Relaxed surfaces of La3GaN (Pm-3m)

Miller indices refer to the conventional cell with roughly a = 5.1 Å. A slab's termination, or an adsorbate's site, needn't be the most stable one. Unless it was free, the lattice is the bulk crystal's, which may come from another functional.

A (110) slab (4 Ga, 12 La and 4 N atoms), relaxed in r2SCAN+rVV10 with the first 8 atoms held:
20
Lattice="5.0495 0 0 0 7.141 0 0 0 29.922" pbc="T T F"
Ga 0 0 13.176
La 0 3.571 13.176
N 2.525 3.571 13.176
La 2.525 1.785 14.961
La 2.525 5.356 14.961
La 0 0 16.746
N 2.525 0 16.746
Ga 0 3.571 16.746
La 2.525 2.303 8.253
La 0 7.006 9.445
N 2.525 0.407 9.468
Ga 0 3.431 9.914
La 2.525 5.222 11.305
La 2.525 1.536 11.658
La 2.525 5.106 18.264
La 2.525 1.651 18.617
Ga 0 7.002 20.008
La 0 3.435 20.477
N 2.525 3.978 20.454
La 2.525 5.873 21.669

A (100) slab (3 Ga, 9 La and 3 N atoms), relaxed in r2SCAN+rVV10 with the first 5 atoms held:
15
Lattice="5.0495 0 0 0 5.0495 0 0 0 28.2636" pbc="T T F"
La 2.525 0 12.869
La 0 2.525 12.869
N 2.525 2.525 12.869
Ga 0 0 15.394
La 2.525 2.525 15.394
La 2.525 0 7.771
La 0 2.525 7.771
N 2.525 2.525 7.897
Ga 0 0 10.22
La 2.525 2.525 10.364
La 2.525 0 17.896
La 0 2.525 17.896
N 2.525 2.525 18.113
Ga 0 0 19.908
La 2.525 2.525 20.413

A (221) slab (14 Ga, 42 La and 14 N atoms), relaxed in r2SCAN+rVV10 with the first 24 atoms held:
70
Lattice="11.2909 0 0 -4.5164 13.5491 0 0 0 27.4221" pbc="T T F"
La 7.904 2.635 12.028
Ga 6.775 6.022 12.028
La 5.645 9.409 12.028
Ga 4.516 12.796 12.028
La 5.645 0 12.869
N -1.129 3.387 12.869
La 4.516 3.387 12.869
La 3.387 6.775 12.869
N -3.387 10.162 12.869
La 2.258 10.162 12.869
Ga 2.258 0.753 13.711
La 1.129 4.14 13.711
Ga 0 7.527 13.711
La -1.129 10.915 13.711
La 10.162 1.505 14.553
N 3.387 4.893 14.553
La 9.033 4.893 14.553
La 7.904 8.28 14.553
N 1.129 11.667 14.553
La 6.775 11.667 14.553
Ga 6.775 2.258 15.394
La 5.645 5.645 15.394
Ga 4.516 9.033 15.394
La 3.387 12.42 15.394
La 0.158 4.863 8.263
La -1.938 11.732 8.318
N 6.16 5.85 8.402
La 8.082 6.924 8.355
La 6.033 13.331 8.66
Ga 9.141 2.803 9.094
La 6.11 3.739 9.064
Ga 6.769 9.981 9.087
N -0.863 6.592 9.274
N -3.091 13.487 9.319
La 4.466 6.944 9.417
La 3.456 10.424 9.47
La 6.714 0.354 9.595
La 3.258 1.399 10.112
La 0.939 7.988 10.152
Ga 2.264 4.57 10.61
Ga 0.134 11.296 10.581
N 5.645 1.813 11.01
N 3.357 8.749 11.026
La 0.031 1.929 11.246
La -2.253 8.747 11.236
La -1.335 5.401 11.365
La -3.447 12.223 11.472
La 2.307 6.622 16.048
La -0.03 13.349 15.962
La 3.358 3.037 16.182
La 1.062 9.85 16.186
N 7.953 6.338 16.413
N 5.604 13.277 16.386
Ga -2.288 10.568 16.801
Ga -0.123 3.693 16.851
La 1.167 0.612 17.286
La -1.12 7.394 17.288
La 7.962 4.536 17.824
La 9.032 0.995 17.966
La 5.793 11.17 18.011
N 3.479 0.617 18.126
N 1.182 7.277 18.118
Ga 4.509 5.088 18.331
La 6.455 7.623 18.337
Ga 2.188 12.185 18.334
La 5.268 1.818 18.78
La 2.952 8.913 19.034
N 5.122 9.26 19.006
La 1.372 5.279 19.127
La -0.889 12.073 19.136

A (211) slab (6 Ga, 18 La and 6 N atoms), relaxed in r2SCAN+rVV10 with the first 12 atoms held:
30
Lattice="7.141 0 0 0 8.7459 0 0 0 28.0086" pbc="T T F"
La 1.785 2.915 11.943
La 5.356 2.915 11.943
N 0 1.458 12.974
Ga 0 5.831 12.974
La 3.571 5.831 12.974
La 1.785 0 14.004
La 5.356 0 14.004
La 0 2.915 15.035
Ga 3.571 2.915 15.035
N 3.571 7.288 15.035
La 1.785 5.831 16.066
La 5.356 5.831 16.066
La 6.96 0.156 7.539
N 0.01 7.331 8.928
La 3.499 2.544 8.966
Ga 0.009 2.884 9.249
La 5.448 5.708 9.651
La 1.853 5.905 9.676
N 3.568 4.253 10.601
La 7.094 8.671 11.044
Ga 3.583 8.74 11.155
Ga 0.012 0.006 16.854
La 3.524 0.075 16.965
N 7.139 4.493 17.407
La 5.423 2.841 18.333
La 1.878 3.037 18.358
Ga 3.58 5.862 18.76
La 7.07 6.202 19.043
N 3.58 1.415 19.081
La 3.389 8.59 20.47

A (221) slab (14 Ga, 42 La and 14 N atoms), relaxed in r2SCAN+rVV10:
70
Lattice="7.141 0 0 0 21.423 0 0 0 27.4221" pbc="T T F"
La 3.571 0.45 7.714
Ga 0 21.232 8.314
La 1.745 18.536 8.65
La 5.396 18.536 8.65
N 3.571 2.269 8.807
La 1.744 7.821 8.999
La 5.397 7.821 8.999
La 3.571 4.701 9.293
N 0 13.083 9.259
La 0 15.298 9.284
Ga 3.571 15.636 9.693
Ga 0 5.086 9.827
La 1.828 12.12 10.033
La 5.313 12.12 10.033
N 0 17.893 10.148
N 3.571 7.094 10.299
La 1.714 1.913 10.379
La 5.427 1.913 10.379
Ga 3.571 20.219 11.087
Ga 0 9.39 11.333
La 0 20.259 11.251
La 3.571 9.331 11.637
La 1.779 17.21 11.894
La 5.362 17.21 11.894
N 3.571 11.842 11.966
N 0 1.221 12.051
La 1.783 6.419 12.14
La 5.358 6.419 12.14
La 3.571 14.229 12.647
Ga 0 14.297 12.721
Ga 3.571 3.567 12.805
La 0 3.556 13.047
N 3.571 16.647 13.564
La 1.785 0.595 13.711
La 5.356 0.595 13.711
La 1.785 11.307 13.711
La 5.356 11.307 13.711
N 0 5.966 13.858
La 3.571 19.057 14.376
Ga 0 19.047 14.617
Ga 3.571 8.316 14.701
La 0 8.384 14.775
La 1.787 16.194 15.282
La 5.354 16.194 15.282
N 3.571 21.393 15.371
La 1.792 5.403 15.528
La 5.349 5.403 15.528
N 0 10.771 15.456
La 0 13.282 15.785
Ga 3.571 13.223 16.089
La 3.571 2.354 16.171
Ga 0 2.394 16.335
La 1.857 20.7 17.043
La 5.284 20.7 17.043
N 0 15.519 17.123
N 3.571 4.721 17.274
La 1.742 10.494 17.389
La 5.399 10.494 17.389
Ga 3.571 17.528 17.595
Ga 0 6.977 17.729
La 3.571 7.315 18.138
La 0 17.912 18.129
N 3.571 9.53 18.163
La 1.827 14.792 18.423
La 5.314 14.792 18.423
N 0 20.344 18.615
La 1.826 4.077 18.772
La 5.315 4.077 18.772
Ga 3.571 1.381 19.108
La 0 0.741 19.708

A (221) slab (7 Ga, 21 La and 7 N atoms), relaxed in r2SCAN+rVV10 with the first 15 atoms held:
35
Lattice="7.141 0 0 3.5705 10.7115 0 0 0 26.5805" pbc="T T F"
La 1.785 0.595 11.186
La 5.356 0.595 11.186
N 7.141 5.951 11.186
Ga 3.571 8.331 12.028
La 7.141 8.331 12.028
N 3.571 0 12.869
La 1.785 5.356 12.869
La 5.356 5.356 12.869
La 3.571 2.38 13.711
Ga 7.141 2.38 13.711
N 3.571 4.761 14.553
La 5.356 10.116 14.553
La 8.926 10.116 14.553
La 3.571 7.141 15.394
Ga 7.141 7.141 15.394
La 1.828 2.017 8.052
La 5.313 2.017 8.052
N 3.571 7.295 8.462
La 3.571 9.514 8.466
Ga 7.141 10.018 8.854
La 5.385 6.33 9.259
La 8.897 6.33 9.259
N 7.141 1.303 9.354
Ga 3.571 3.547 10.392
La 7.141 3.503 10.694
La 1.841 4.115 16.237
La 5.3 4.115 16.237
N 3.571 9.559 16.357
Ga 3.571 1.028 16.75
La 7.141 1.317 17.266
N 7.141 3.758 17.815
La 5.319 8.948 17.89
La 8.963 8.948 17.89
Ga 3.571 6.24 18.313
La 7.141 5.584 18.898

A (210) slab (12 Ga, 36 La and 12 N atoms), relaxed in r2SCAN+rVV10 with the first 24 atoms held:
60
Lattice="10.0989 0 0 0 11.2909 0 0 0 29.1891" pbc="T T F"
Ga 0 2.258 12.336
Ga 5.049 2.258 12.336
La 2.525 7.904 12.336
La 7.574 7.904 12.336
La 2.525 0 13.465
La 7.574 0 13.465
La 0 5.645 13.465
N 2.525 5.645 13.465
La 5.049 5.645 13.465
N 7.574 5.645 13.465
La 2.525 3.387 14.595
La 7.574 3.387 14.595
Ga 0 9.033 14.595
Ga 5.049 9.033 14.595
La 0 1.129 15.724
N 2.525 1.129 15.724
La 5.049 1.129 15.724
N 7.574 1.129 15.724
La 2.525 6.775 15.724
La 7.574 6.775 15.724
Ga 0 4.516 16.853
Ga 5.049 4.516 16.853
La 2.525 10.162 16.853
La 7.574 10.162 16.853
La 2.453 5.731 8.129
Ga 10.065 0.074 8.526
La 9.89 3.26 8.73
La 5.263 3.61 8.785
N 2.456 3.711 8.921
La 7.846 8.913 8.951
La 2.275 9.197 8.99
N 7.533 3.343 9.179
La 2.506 1.298 10.024
La 7.485 1.151 10.201
Ga 4.885 6.724 10.184
Ga 0.15 6.892 10.231
N 7.556 9.997 10.943
La 7.663 4.798 11.074
N 2.53 10.192 11.063
La 5.03 10.019 11.223
La 2.526 4.462 11.302
La 10.089 10.281 11.379
La 5.04 7.785 17.811
La 7.575 2.312 17.887
La 10.079 8.047 17.966
La 2.614 1.976 18.115
N 7.58 7.874 18.126
N 2.507 8.068 18.246
Ga 9.934 0.051 19.005
La 2.435 5.623 18.988
Ga 5.2 11.174 18.958
La 7.556 5.477 19.165
N 2.484 3.432 20.01
La 7.324 8.868 20.199
La 2.797 9.152 20.238
N 7.506 3.063 20.268
La 0.214 3.164 20.404
La 4.841 3.515 20.459
Ga 5.016 6.701 20.663
La 7.502 1.044 21.06
